Relaxed structures: amorphous SiO2/HfO2 with an oxide layer of 75% La and 25% Cs

Each slab has the added oxide between SiO2 below and HfO2 above. Learned potentials melted, quenched and relaxed it. DFT then relaxed only its middle, for up to 12 steps.

A slab (Cs2Hf24La6O106Si24), relaxed in r2SCAN:
162
Lattice="10.5 0 0 0 10.5 0 0 0 30" pbc="T T F"
O 0.076 7.246 5.213
O 2.615 6.814 5.389
O 7.717 6.801 5.742
O 3.907 4.44 5.794
O 5.443 2.107 5.88
O 6.523 4.466 5.931
O 1.752 9.341 5.855
O 3.986 0.092 6.039
O 5.176 6.732 6.031
Si 1.427 7.761 5.965
Si 9.23 7.217 6.142
Si 3.738 6.014 6.221
O 6.92 10.473 6.225
O 9.103 8.836 6.328
Si 5.208 3.607 6.357
Si 6.545 5.991 6.498
Si 5.449 0.635 6.559
Si 2.524 10.424 6.787
O 1.488 1.186 7.013
Si 8.323 10.082 6.996
O 9.348 0.839 7.198
O 10.342 3.313 7.227
O 9.539 5.99 7.186
O 1.266 7.563 7.581
Si 0.108 1.765 7.707
O 3.376 6.123 7.806
O 5.057 3.62 7.973
Si 10.142 4.735 8.007
O 6.45 5.825 8.149
O 5.37 0.556 8.178
O 2.964 9.984 8.305
O 7.96 9.428 8.422
O 1.083 5.178 8.617
Si 2.001 6.512 8.578
Si 5.653 4.68 9.036
Si 4.172 0.146 9.184
O 0.227 1.593 9.277
O 9.201 4.513 9.312
O 3.343 1.349 9.91
Si 7.883 8.908 9.928
O 6.776 3.888 9.953
O 4.683 5.406 10.097
O 2.321 7.066 10.078
O 6.54 8.043 10.371
O 9.12 8.043 10.408
O 4.665 9.753 10.37
Si 8.305 3.935 10.525
O 2.874 3.673 10.677
O 7.695 10.349 10.715
Si 10.276 1.504 10.831
O 8.974 2.501 10.965
Si 2.659 2.132 11.122
Si 3.918 4.687 11.298
Si 5.425 8.714 11.319
O 10.208 0.067 11.465
O 1.111 2.146 11.556
Si 2.743 7.222 11.655
O 5.99 1.602 11.757
O 8.381 4.815 11.905
O 4.216 7.858 11.924
Si 7.019 0.391 12.054
O 4.911 3.921 12.322
O 3.083 5.701 12.255
La 9.957 8.536 12.404
O 3.473 1.798 12.515
O 6.12 9.578 12.546
O 1.635 7.856 12.574
Si 4.995 2.345 12.784
O 6.314 6.167 13.024
O 8.06 0.928 13.143
Si 7.759 5.536 13.257
Cs 0.479 4.115 13.81
O 8.838 6.616 13.815
O 5.401 2.369 14.308
O 7.55 4.367 14.473
La 4.842 5.314 14.519
O 8.87 9.435 14.488
Si 8.661 0.545 14.619
O 10.097 1.254 14.924
Cs 4.517 9.992 15.137
O 7.532 1.085 15.649
Hf 6.923 3.003 15.82
O 5.995 6.824 15.817
O 2.825 5.572 16.01
La 8.408 7.797 15.96
O 5.229 3.841 16.436
O 10.4 6.659 16.482
Hf 0.531 0.981 16.727
O 2.163 10.457 16.851
Hf 1.81 6.854 17.002
O 0.924 2.941 17.093
O 9.673 9.994 17.163
O 6.349 9.003 17.407
O 7.981 3.38 17.464
O 3.261 8.169 17.559
Hf 5.573 7.16 17.663
La 3.438 3.836 17.915
La 9.871 4.502 17.898
O 7.429 6.457 18.317
O 1.419 5.805 18.626
O 4.363 5.835 18.651
O 7.801 0.646 18.849
Hf 2.461 9.676 18.817
O 4.304 0.086 18.948
O 0.778 0.678 18.852
O 0.55 8.512 19.178
Hf 6.299 9.865 19.207
Hf 9.521 9.981 19.155
O 5.272 2.835 19.443
O 5.655 7.99 19.799
O 2.568 2.763 19.898
O 9.895 3.197 19.894
O 8.077 8.77 19.898
La 7.555 2.514 20.107
O 2.798 8.084 20.212
Hf 1.04 6.902 20.346
Hf 7.656 6.864 20.274
Hf 4.172 1.548 20.43
Hf 0.806 1.921 20.462
Hf 4.239 6.656 20.47
O 9.557 6.135 20.597
O 2.449 0.37 20.873
O 9.714 0.547 20.908
O 5.993 0.565 20.92
O 6.106 5.683 20.94
O 2.538 5.633 20.976
O 0.81 6.959 22.538
O 4.294 6.96 22.539
O 7.804 6.954 22.535
O 0.807 1.712 22.557
O 4.298 1.712 22.556
O 7.804 1.707 22.554
O 0.806 4.43 22.749
O 4.306 4.431 22.75
O 7.805 4.425 22.74
O 0.808 9.684 22.739
O 4.304 9.684 22.739
O 7.806 9.68 22.733
Hf 2.556 0.303 23.037
Hf 6.056 0.297 23.032
Hf 9.557 0.297 23.032
Hf 2.555 5.547 23.028
Hf 6.056 5.542 23.023
Hf 9.556 5.541 23.023
Hf 0.805 2.96 24.144
Hf 4.305 2.961 24.143
Hf 7.805 2.958 24.14
Hf 0.807 8.207 24.124
Hf 4.304 8.209 24.125
Hf 7.806 8.206 24.119
O 2.555 1.665 24.519
O 6.056 1.662 24.509
O 9.555 1.66 24.512
O 2.554 6.915 24.503
O 6.054 6.913 24.49
O 9.557 6.91 24.491
O 9.554 9.35 24.549
O 2.555 4.109 24.562
O 6.059 4.107 24.562
O 9.552 4.105 24.561
O 2.556 9.357 24.556
O 6.058 9.353 24.551

A slab (Cs2Hf24La6O106Si24), relaxed in r2SCAN:
162
Lattice="10.5 0 0 0 10.5 0 0 0 30" pbc="T T F"
O 3.533 9.895 5.333
O 1.272 0.677 5.422
O 3.287 2.171 5.389
O 3.229 7.18 5.682
O 9.991 2.781 5.776
Si 2.821 0.724 5.936
O 2.45 4.68 5.899
O 9.232 0.253 6.125
O 5.011 3.895 6.076
Si 0.002 1.269 6.183
O 7.404 2.807 6.232
Si 3.462 3.5 6.295
Si 3.416 8.642 6.363
Si 2.376 6.126 6.594
Si 8.826 3.444 6.703
O 8.62 5.064 6.802
O 0.836 6.633 6.756
Si 6.089 3.212 7.08
O 1.993 8.897 7.159
O 4.726 8.61 7.296
O 7.237 9.408 7.25
Si 8.752 9.887 7.424
O 3.221 0.674 7.542
O 6.768 6.92 7.496
O 9.786 8.64 7.597
O 0.48 1.343 7.742
Si 0.744 7.982 7.686
O 5.498 1.942 7.902
O 3.233 3.182 7.895
Si 7.53 5.58 7.918
Si 6.188 8.374 7.914
O 6.457 4.384 8.131
O 3.021 6.167 8.108
O 9.069 2.975 8.245
Si 3.953 1.817 8.444
O 8.807 0.345 8.744
Si 9.789 1.639 8.803
O 1.05 7.585 9.219
O 8.113 5.621 9.453
Si 2.448 6.8 9.506
O 6.046 8.552 9.522
O 4.227 1.93 10.042
O 3.521 7.869 10.026
O 10.341 1.652 10.309
O 6.547 3.615 10.565
O 2.077 5.718 10.622
Si 7.842 4.604 10.73
Si 4.896 8.384 10.685
Si 5.122 3.002 11.012
O 9.085 3.651 11.043
O 4.166 4.3 11.118
O 4.655 9.724 11.502
Si 9.467 2.175 11.618
O 5.454 7.228 11.681
Si 2.89 4.976 11.8
Cs 8.198 8.769 11.905
O 7.768 5.6 12.008
O 8.314 1.225 12.136
O 5.278 2.22 12.402
O 1.946 3.972 12.577
O 2.361 1.333 12.812
Hf 4.203 0.639 12.851
O 10.446 2.36 12.907
O 3.381 6.099 12.894
Si 4.904 6.687 13.117
Si 1.486 2.59 13.343
Si 7.43 5.312 13.582
O 5.779 5.432 13.624
Cs 1.06 8.954 13.697
O 7.801 3.928 14.229
O 4.906 7.894 14.157
O 7.987 6.558 14.46
O 4.589 0.21 14.607
La 8.109 1.637 14.641
O 1.629 2.919 14.888
O 0.047 6.147 14.87
O 10.083 0.162 15.282
La 2.084 5.437 15.454
O 2.663 7.747 15.511
Si 9.18 6.487 15.636
Si 4.25 7.772 15.69
O 7.278 10.215 15.774
O 6.059 2.227 15.924
O 4.623 6.286 16.283
O 9.224 7.924 16.342
Hf 5.339 0.453 16.581
La 6.191 4.399 16.561
O 8.731 5.301 16.693
O 4.871 8.824 16.746
Hf 8.975 9.874 16.702
O 8.943 1.567 17.007
La 0.919 2.026 16.997
O 1.608 4.44 17.33
O 3.576 0.99 17.445
O 4.613 4.376 18.28
O 6.366 0.462 18.391
O 1.017 0.143 18.491
O 7.393 3.42 18.452
Hf 8.893 4.806 18.658
O 7.017 6.111 18.802
La 4.777 7.369 18.76
O 8.961 10.089 18.784
O 9.948 3.09 18.893
Hf 8.237 1.529 18.956
O 2.178 2.626 19.143
Hf 2.781 4.569 19.051
O 2.484 6.601 19.095
O 9.763 6.601 19.215
Hf 2.882 0.58 19.303
O 4.115 9.474 19.559
La 5.837 3.616 20.282
Hf 7.913 7.032 20.347
O 6.434 8.4 20.302
Hf 0.016 10.055 20.256
Hf 5.786 10.406 20.349
Hf 0.9 6.792 20.373
Hf 0.629 2.744 20.537
O 1.147 4.74 20.492
O 1.422 8.661 20.546
O 6.962 1.513 20.589
O 4.262 1.357 20.671
O 9.474 1.401 20.724
O 3.909 4.834 20.81
O 8.404 5.004 20.768
O 1.496 0.981 20.864
O 9.215 8.457 20.903
O 5.173 3.171 22.444
O 5.174 6.673 22.44
O 5.172 10.174 22.443
O 10.426 3.166 22.46
O 10.425 6.668 22.461
O 10.424 10.164 22.458
O 2.648 3.171 22.642
O 7.899 3.174 22.649
O 2.645 6.671 22.637
O 7.902 6.676 22.649
O 2.645 10.168 22.639
O 7.898 10.177 22.65
Hf 3.765 1.421 22.925
Hf 9.016 1.424 22.944
Hf 3.764 4.923 22.924
Hf 9.017 4.924 22.945
Hf 3.764 8.421 22.922
Hf 9.016 8.427 22.943
Hf 1.185 3.168 24.039
Hf 6.426 3.175 24.032
Hf 1.184 6.669 24.039
Hf 6.426 6.676 24.029
Hf 1.183 10.167 24.037
Hf 6.424 10.176 24.032
O 5.135 1.427 24.4
O 10.393 1.418 24.413
O 5.133 4.928 24.398
O 10.389 4.916 24.417
O 5.133 8.425 24.396
O 10.389 8.424 24.416
O 2.335 1.417 24.456
O 7.576 1.427 24.467
O 2.331 4.922 24.457
O 7.573 4.926 24.462
O 2.333 8.416 24.457
O 7.573 8.427 24.462

A slab (Cs2Hf24La6O106Si24), relaxed in r2SCAN:
162
Lattice="10.5 0 0 0 10.5 0 0 0 30" pbc="T T F"
O 6.418 1.572 5.415
O 6.151 4.342 5.441
O 4.098 6.416 5.416
O 1.29 6.825 5.46
O 8.534 3.008 5.588
O 9.166 7.465 5.56
O 7.341 9.453 5.721
O 0.769 2.7 5.987
Si 6.956 3.012 5.984
O 10.021 4.987 6.05
Si 5.498 5.743 6.048
O 6.619 6.899 5.992
O 4.811 10.078 5.98
Si 6.309 0.128 6.174
Si 10.364 6.546 6.19
Si 2.75 7.057 6.155
Si 7.791 7.989 6.275
O 2.642 0.963 6.445
Si 9.867 3.431 6.395
O 2.774 8.665 6.386
Si 3.431 10.082 6.809
Si 2.055 2.389 6.943
O 3.116 3.634 6.963
O 2.64 6.227 7.549
O 6.863 2.955 7.617
O 5.06 5.32 7.554
O 6.517 0.387 7.759
O 10.346 6.828 7.801
Si 3.524 4.917 7.907
O 8.091 8.083 7.882
O 9.66 3.035 7.97
O 3.594 10.123 8.415
O 1.585 2.335 8.501
Si 6.589 1.735 8.644
Si 9.029 7.041 8.721
O 8.13 5.674 8.895
Si 0.147 2.58 9.194
O 5.201 2.362 9.323
O 3.542 4.502 9.454
O 7.43 1.276 9.957
Si 4.005 9.998 9.972
O 10.249 1.261 10.053
O 9.475 7.737 10.083
Si 4.724 3.655 10.169
O 0.242 3.843 10.178
O 5.591 9.896 10.202
Si 7.443 5.377 10.376
O 5.975 4.68 10.454
O 3.268 8.701 10.642
O 3.505 0.782 10.808
Si 6.812 0.127 11.017
O 8.404 4.353 11.17
O 7.401 6.766 11.271
O 7.849 9.409 11.28
Si 8.531 7.986 11.374
Si 10.047 4.348 11.54
O 1.131 9.945 11.519
Si 0.316 0.869 11.56
O 4.024 3.213 11.581
O 0.141 5.829 11.681
O 1.488 2.022 11.775
Si 3.09 1.897 11.879
Si 2.339 8.965 11.954
O 6.46 0.845 12.384
O 9.65 0.793 12.641
O 1.735 7.598 12.551
O 9.495 7.891 12.685
O 10.031 3.569 12.901
Si 0.312 6.881 12.883
O 3.39 9.494 13.12
La 7.951 2.54 13.157
O 3.296 1.561 13.454
Cs 4.737 5.958 13.648
Si 2.86 0.163 14.185
O 0.28 6.325 14.353
O 1.329 10.214 14.427
O 7.033 4.128 14.771
O 7.681 8.471 14.943
La 9.503 10.123 15.015
O 8.644 1.77 15.25
Cs 1.103 3.205 15.37
La 8.689 6.355 15.508
O 3.551 0.14 15.622
La 5.821 9.554 15.568
O 6.154 1.343 16.142
Hf 7.387 2.957 16.365
O 4.248 7.999 16.357
O 10.055 8.127 16.448
La 1.945 8.762 16.428
O 9.078 4.392 16.616
O 0.346 0.15 17.076
La 4.516 1.236 17.834
O 5.919 3.363 17.928
O 5.866 9.567 17.975
O 8.351 2.564 18.231
O 3.165 3.167 18.192
O 5.695 6.305 18.248
O 8.329 6.456 18.158
O 3.124 9.664 18.202
O 0.403 2.884 18.275
O 0.367 6.248 18.277
O 3.143 6.318 18.291
O 8.593 9.845 18.316
Hf 9.611 8.01 18.434
Hf 9.821 1.097 18.506
Hf 9.756 4.571 18.547
Hf 4.565 8.019 18.466
Hf 4.509 4.696 18.712
O 0.83 8.394 19.42
O 6.02 1.125 19.695
Hf 7.109 9.877 19.736
Hf 7.074 2.823 19.818
Hf 1.882 2.874 19.764
Hf 1.817 6.358 19.774
Hf 7.078 6.369 19.809
O 0.76 0.952 19.87
Hf 2.11 9.931 19.905
O 5.995 8.118 20.023
O 0.764 4.589 20.072
O 3.248 1.162 20.219
O 5.933 4.584 20.168
O 8.483 4.583 20.153
O 8.511 1.091 20.29
O 3.24 4.638 20.303
O 8.533 8.033 20.25
O 3.268 8.08 20.263
O 2.105 2.85 21.919
O 7.355 2.849 21.922
O 2.105 6.352 21.92
O 7.355 6.35 21.922
O 2.106 9.849 21.919
O 7.355 9.848 21.921
O 4.634 2.849 22.117
O 9.882 2.847 22.122
O 4.634 6.348 22.116
O 9.883 6.346 22.12
O 4.633 9.849 22.116
O 9.883 9.847 22.119
Hf 3.522 1.1 22.404
Hf 8.772 1.095 22.407
Hf 3.522 4.599 22.403
Hf 8.771 4.596 22.408
Hf 3.521 8.099 22.402
Hf 8.771 8.096 22.407
Hf 0.858 2.846 23.507
Hf 6.107 2.847 23.507
Hf 0.859 6.346 23.507
Hf 6.108 6.348 23.507
Hf 0.86 9.845 23.506
Hf 6.107 9.848 23.506
O 2.155 1.098 23.876
O 4.962 1.099 23.929
O 7.404 1.097 23.879
O 10.213 1.095 23.932
O 2.154 4.598 23.875
O 4.962 4.6 23.93
O 7.403 4.599 23.881
O 10.213 4.596 23.935
O 2.155 8.099 23.878
O 4.963 8.099 23.928
O 7.404 8.099 23.881
O 10.215 8.096 23.932

A slab (Cs2Hf24La6O106Si24), relaxed in r2SCAN:
162
Lattice="10.5 0 0 0 10.5 0 0 0 30" pbc="T T F"
O 2.559 4.74 5.31
O 4.433 6.752 5.323
O 5.259 4.156 5.379
O 10.474 4.151 5.647
Si 4.066 5.213 5.757
O 2.59 8.597 5.756
O 5.133 9.379 5.819
O 5.955 1.586 5.864
O 10.284 9.016 6.034
O 7.864 3.404 6.057
Si 6.244 3.152 6.244
Si 4.122 8.143 6.162
Si 1.242 4.993 6.261
O 0.971 6.608 6.293
O 7.634 10.082 6.321
Si 6.064 0.06 6.478
Si 1.165 8.214 6.464
Si 9.262 3.897 6.721
Si 8.955 9.348 6.96
O 3.843 5.244 7.356
O 9.126 5.378 7.363
O 8.441 7.936 7.534
O 5.896 3.523 7.79
O 1.379 4.453 7.813
O 4.256 7.725 7.761
O 9.848 2.943 7.936
O 5.434 0.229 7.978
O 1.408 8.662 7.997
O 6.817 6.023 8.137
Si 8.358 6.497 8.213
O 9.446 10.3 8.174
Si 3.867 6.323 8.55
Si 0.545 3.571 8.91
Si 6.134 4.733 8.851
O 7.291 1.103 9.28
O 2.487 6.59 9.277
Si 5.706 0.851 9.437
Si 1.752 8.021 9.437
Si 8.742 0.463 9.505
O 4.864 5.508 9.543
O 1.245 2.353 9.744
O 4.819 2.178 9.779
O 8.674 6.463 9.798
O 0.041 4.69 9.976
O 0.333 7.572 10.014
O 7.046 4.133 10.054
O 9.478 1.672 10.269
Si 10.134 6.182 10.405
O 2.554 8.837 10.58
O 8.678 9.767 10.629
O 5.404 10.329 10.674
Si 0.406 1.76 11.063
Si 4.134 2.808 11.141
O 2.927 3.798 11.185
O 0.49 0.178 11.597
Si 6.887 3.878 11.653
O 5.31 3.667 11.954
O 10.406 6.15 12.011
Si 9.549 9.982 11.977
O 3.873 1.489 12.087
O 7.569 2.44 12.058
O 3.911 6.97 12.07
Si 3.041 8.278 12.066
Si 4.818 0.18 12.159
O 0.428 2.655 12.384
O 7.621 4.966 12.577
O 9.716 8.596 12.777
O 3.895 9.499 12.767
O 1.707 7.946 13.012
O 8.74 0.369 13.082
La 3.294 5.044 13.146
Si 0.188 7.358 13.138
O 6.074 0.485 13.172
Si 7.457 1.361 13.27
La 9.693 4.22 13.447
O 10.282 6.57 14.441
O 5.006 4.911 14.571
O 7.644 2.134 14.658
La 6.979 5.934 14.927
O 2.218 4.427 15.212
O 9.026 4.268 15.655
Cs 10.401 10.112 15.783
Cs 4.551 9.768 15.866
O 6.2 7.458 16.193
La 4.3 3.773 16.53
Hf 7.709 2.908 16.557
La 0.692 3.919 16.767
O 6.534 4.563 16.783
O 6.003 1.766 16.906
O 9.424 1.989 17.132
O 2.599 2.265 17.156
La 6.156 6.816 18.328
O 3.855 5.362 18.545
O 4.031 8.073 18.603
O 0.835 5.496 18.712
O 8.326 5.452 18.703
O 0.848 8.072 18.715
O 8.172 8.102 18.659
O 0.81 0.347 18.817
O 4.234 0.259 18.765
O 7.858 0.266 18.824
Hf 6.036 1.34 18.882
O 0.726 2.826 18.875
O 7.568 2.816 18.939
Hf 2.527 1.607 19.053
Hf 9.528 1.586 19.153
O 4.698 2.816 19.188
Hf 2.51 6.926 19.158
Hf 9.673 6.934 19.213
Hf 4.175 4.347 20.306
Hf 7.956 4.33 20.267
O 6.07 8.347 20.3
Hf 4.306 9.383 20.279
Hf 7.84 9.365 20.292
Hf 0.842 9.485 20.349
Hf 0.792 4.182 20.365
O 2.542 3.082 20.498
O 9.532 3.058 20.602
O 6.067 5.164 20.618
O 2.55 8.27 20.667
O 9.64 8.275 20.711
O 2.548 0.301 20.779
O 9.593 0.291 20.789
O 6.036 0.365 20.768
O 2.527 5.615 20.792
O 9.643 5.594 20.828
O 0.818 4.387 22.457
O 4.32 4.387 22.457
O 7.821 4.387 22.456
O 0.82 9.636 22.459
O 4.318 9.636 22.459
O 7.822 9.636 22.459
O 0.819 6.913 22.649
O 0.82 1.661 22.651
O 4.32 1.662 22.653
O 7.817 1.662 22.651
O 4.32 6.913 22.652
O 7.819 6.912 22.651
Hf 2.569 0.547 22.942
Hf 6.068 0.547 22.942
Hf 9.568 0.547 22.94
Hf 2.569 5.798 22.939
Hf 6.069 5.798 22.94
Hf 9.568 5.797 22.939
Hf 0.82 3.133 24.04
Hf 4.32 3.134 24.04
Hf 7.819 3.134 24.04
Hf 0.82 8.383 24.041
Hf 4.32 8.383 24.042
Hf 7.821 8.383 24.042
O 2.568 4.427 24.413
O 6.071 4.427 24.413
O 9.568 4.428 24.413
O 2.569 9.677 24.417
O 6.069 9.676 24.416
O 9.57 9.678 24.416
O 2.569 1.986 24.466
O 6.069 1.985 24.469
O 9.569 1.986 24.463
O 2.568 7.235 24.465
O 6.07 7.235 24.467
O 9.57 7.235 24.465

A slab (Cs2Hf24La6O106Si24), relaxed in r2SCAN:
162
Lattice="10.5 0 0 0 10.5 0 0 0 30" pbc="T T F"
O 8.712 0.802 5.398
O 0.924 1.578 5.513
O 3.571 0.845 5.565
O 9.361 3.34 5.64
O 3.072 6.178 5.554
O 2.744 3.464 5.654
O 8.337 8.736 5.839
O 6.132 10.405 5.796
Si 9.87 1.815 5.978
O 0.664 5.128 5.961
O 8.807 6.131 6.049
O 4.128 8.732 6.024
Si 2.43 1.911 6.082
Si 7.721 10.218 6.141
Si 2.249 4.91 6.202
Si 4.583 10.281 6.323
Si 9.651 4.77 6.384
Si 3.612 7.319 6.61
Si 8.448 7.494 6.88
O 4.711 6.505 7.488
O 9.931 1.533 7.581
O 7.008 7.413 7.574
O 2.352 7.602 7.62
O 2.51 1.845 7.709
O 2.392 4.998 7.827
O 7.852 10.403 7.754
O 4.439 0.126 7.926
O 9.295 4.494 7.956
O 9.434 7.773 8.158
O 7.606 2.42 8.25
O 6.715 4.896 8.338
Si 6.062 6.389 8.349
Si 8.604 1.15 8.435
Si 3.667 1.329 8.728
Si 7.96 3.932 8.709
Si 2.115 6.365 8.659
O 4.771 2.489 9.104
O 0.684 6.304 9.391
Si 9.787 7.171 9.615
O 5.725 7.089 9.807
O 8.963 0.775 9.939
O 3.08 6.594 9.95
O 3.073 0.686 10.108
O 8.516 6.432 10.226
O 8.228 3.745 10.288
Si 4.365 3.39 10.418
O 2.741 3.496 10.433
O 4.959 4.864 10.45
Si 4.549 6.409 10.701
O 10.26 8.129 10.849
O 6.568 0.97 11.108
O 0.228 3.375 11.114
Si 8.145 0.703 11.336
Si 9.171 3.429 11.536
Si 2.841 0.404 11.709
Si 1.736 3.262 11.678
O 4.867 2.773 11.825
La 1.706 7.346 11.942
O 2.068 9.574 12.1
O 8.308 9.821 12.071
O 8.777 1.979 12.181
O 4.264 6.962 12.152
La 8.238 7.576 12.208
Si 5.567 1.402 12.301
O 2.008 1.738 12.278
O 4.323 0.332 12.438
O 8.896 4.619 12.608
O 1.982 4.308 12.862
O 10.479 6.547 13.359
O 6.317 1.428 13.711
Si 9.695 5.246 13.906
Cs 10.077 10.317 14.214
O 7.637 8.41 14.527
O 10.188 3.967 14.774
O 8.479 5.836 14.833
La 2.015 3.231 14.954
La 5.767 10.203 15.087
Cs 4.161 6.447 15.225
O 3.54 10.465 15.405
O 4.263 3.51 15.581
O 1.257 1.196 16.185
La 8.19 3.823 16.238
Hf 7.895 7.339 16.175
O 1.451 8.941 16.174
Si 2.238 10.373 16.295
O 1.766 5.021 16.361
O 6.218 8.431 16.662
O 5.744 1.64 16.77
O 6.764 5.554 16.82
Si 4.536 2.754 16.939
O 9.402 8.145 17.178
O 3.136 2.383 17.735
O 9.253 5.4 17.824
O 2.339 10.352 17.949
Hf 0.77 4.908 17.973
O 10.394 3.057 18.099
Hf 0.635 8.717 18.054
O 7.689 2.858 18.237
O 10.249 0.036 18.333
O 5.148 3.572 18.273
O 4.778 6.811 18.38
O 4.877 10.305 18.435
Hf 1.146 1.53 18.469
Hf 5.893 8.543 18.626
O 0.772 6.796 18.725
Hf 6.372 1.323 18.828
Hf 6.186 5.376 18.783
O 7.398 10.047 18.805
O 7.335 7.195 19.053
O 2.25 4.468 19.329
Hf 9.162 6.531 19.669
Hf 3.689 3.217 19.832
Hf 8.925 3.256 19.844
O 2.048 8.832 19.763
La 2.999 6.717 19.885
Hf 3.461 10.238 19.888
Hf 9.011 10.423 19.947
O 7.708 4.919 20.048
O 2.412 1.527 20.056
O 9.781 8.507 20.18
O 5.003 1.577 20.308
O 7.757 1.554 20.315
O 10.29 1.577 20.31
O 10.241 4.891 20.343
O 4.835 4.913 20.369
O 4.798 8.613 20.398
O 3.754 3.246 22.008
O 9.009 3.264 22.007
O 3.76 6.735 22.014
O 9.012 6.763 22.006
O 3.753 10.258 22.017
O 9.006 10.252 22.015
O 1.031 3.257 22.209
O 6.283 3.255 22.195
O 1.039 6.758 22.206
O 6.285 6.751 22.197
O 1.032 10.254 22.222
O 6.278 10.256 22.211
Hf 5.162 1.506 22.497
Hf 10.419 1.507 22.5
Hf 5.163 5.001 22.491
Hf 10.419 5.009 22.493
Hf 5.17 8.5 22.495
Hf 10.419 8.504 22.505
Hf 2.503 3.253 23.596
Hf 7.747 3.259 23.588
Hf 2.502 6.749 23.598
Hf 7.753 6.754 23.588
Hf 2.504 10.253 23.605
Hf 7.75 10.256 23.596
O 1.352 1.507 24.03
O 3.793 1.506 23.974
O 6.6 1.512 24.021
O 9.039 1.513 23.962
O 1.349 5.007 24.026
O 3.792 4.992 23.968
O 6.598 5.005 24.017
O 9.039 5.013 23.958
O 1.354 8.499 24.035
O 3.794 8.496 23.962
O 6.603 8.502 24.019
O 9.042 8.505 23.971

A slab (Cs2Hf24La6O106Si24), relaxed in r2SCAN:
162
Lattice="10.5 0 0 0 10.5 0 0 0 30" pbc="T T F"
O 4.519 5.859 5.291
O 6.736 7.377 5.43
O 4.384 8.617 5.392
O 4.951 3.143 5.625
O 5.227 0.574 5.827
O 8.844 5.83 5.768
Si 5.155 7.275 5.814
O 8.979 3.137 5.967
O 2.621 10.382 6.079
O 0.638 4.596 6.224
Si 4.517 4.554 6.282
Si 4.161 9.939 6.299
Si 8.043 7.101 6.364
O 9.036 8.365 6.426
O 8.569 0.456 6.473
O 1.422 2.11 6.535
Si 9.541 4.578 6.484
Si 5.426 1.963 6.642
Si 8.461 1.982 6.989
O 3.075 4.313 6.975
Si 1.598 0.597 7.115
Si 1.624 3.633 7.089
O 6.899 2.22 7.208
Si 9.264 9.726 7.263
O 0.322 10.137 7.308
O 5.689 4.797 7.389
O 5.017 7.252 7.44
O 7.51 6.721 7.862
O 4.37 9.854 7.938
O 4.508 1.939 7.996
O 9.303 4.631 8.117
Si 6.006 6.187 8.161
O 9.339 2.092 8.37
O 2.257 0.732 8.594
O 1.1 3.578 8.642
O 8.564 9.489 8.73
Si 3.866 0.668 8.78
Si 10.008 3.449 9.002
O 5.676 6.205 9.727
Cs 2.234 6.23 9.873
O 4.331 0.477 10.29
O 8.992 7.52 10.269
Si 8.848 9.14 10.262
O 9.844 3.403 10.573
O 10.25 9.675 10.942
O 5.068 8.462 11.055
Si 5.575 6.908 11.245
O 7.635 9.568 11.194
O 7.331 3.688 11.499
Si 4.695 9.989 11.559
Si 8.627 6.91 11.74
Si 8.867 3.932 11.836
O 9.313 5.501 11.822
O 7.041 6.867 11.923
O 1.558 7.937 11.943
O 4.598 5.941 12.056
La 5.188 3.606 12.276
Si 0.196 8.799 12.253
O 5.841 0.318 12.358
O 3.381 9.823 12.454
Si 7.339 10.177 12.719
O 3.28 2.361 12.758
O 9.451 7.902 12.771
O 8.525 0.64 13.087
O 9.412 3.42 13.229
Si 2.408 8.759 13.159
O 0.96 9.653 13.439
La 0.025 1.617 13.731
O 7.027 9.034 13.803
O 2.943 7.83 14.276
Si 3.44 2.487 14.374
O 4.62 3.654 14.493
O 1.99 3.03 15.002
O 3.666 1.083 15.148
O 6.843 6.737 15.181
La 4.396 6.394 15.348
Si 6.821 8.341 15.297
O 10.146 0.958 15.787
O 5.304 8.66 15.797
Cs 9.735 6.031 16.038
O 2.521 5.368 16.195
O 7.845 9.115 16.323
Si 2.119 3.854 16.517
La 5.249 0.323 16.822
La 1.776 0.755 16.904
O 7.307 1.371 17.012
Hf 8.904 0.187 17.148
O 0.679 3.427 17.139
O 3.307 2.989 17.23
O 0.256 9.539 17.547
O 3.246 9.691 17.72
La 7.187 3.175 18.721
O 9.364 1.671 18.801
O 9.145 4.481 18.843
O 5.145 1.767 18.95
O 5.221 4.484 18.856
O 5.45 7.204 19.009
O 8.882 7.214 19.03
O 5.608 9.697 18.99
O 8.675 9.734 19.017
O 1.888 1.796 19.079
O 1.981 4.504 19.08
O 1.909 7.484 19.074
Hf 0.255 3.324 19.238
Hf 0.056 8.428 19.209
Hf 3.792 8.471 19.218
Hf 3.671 3.278 19.317
Hf 7.149 8.433 19.528
Hf 8.948 5.743 20.53
Hf 5.417 5.75 20.52
O 0.325 9.949 20.482
Hf 5.455 0.595 20.568
Hf 8.925 0.638 20.574
O 7.186 4.731 20.617
Hf 1.948 5.915 20.571
O 3.562 9.952 20.566
Hf 1.936 0.679 20.707
O 7.231 1.883 20.836
O 0.208 4.695 20.819
O 3.683 4.701 20.873
O 0.154 7.223 21
O 3.691 7.239 20.985
O 7.169 9.881 20.961
O 0.145 1.976 21.053
O 3.677 1.978 21.061
O 7.164 7.19 21.061
O 1.935 0.83 22.707
O 5.427 0.828 22.708
O 8.922 0.828 22.709
O 1.931 6.086 22.682
O 5.425 6.081 22.686
O 8.923 6.083 22.683
O 1.931 3.356 22.892
O 5.427 3.354 22.902
O 8.928 3.353 22.898
O 1.934 8.613 22.88
O 5.436 8.611 22.883
O 8.931 8.611 22.881
Hf 0.18 2.242 23.189
Hf 3.679 2.238 23.194
Hf 7.176 2.24 23.195
Hf 0.182 7.496 23.16
Hf 3.683 7.494 23.162
Hf 7.182 7.493 23.165
Hf 1.931 4.834 24.271
Hf 5.427 4.834 24.278
Hf 8.929 4.834 24.273
Hf 1.934 10.072 24.284
Hf 5.434 10.072 24.287
Hf 8.932 10.072 24.286
O 0.178 6.126 24.632
O 3.676 6.126 24.639
O 7.176 6.127 24.641
O 0.181 0.867 24.659
O 3.681 0.866 24.669
O 7.176 0.868 24.67
O 0.181 3.687 24.707
O 3.676 3.684 24.714
O 7.179 3.687 24.713
O 0.183 8.924 24.698
O 3.685 8.922 24.698
O 7.186 8.923 24.704
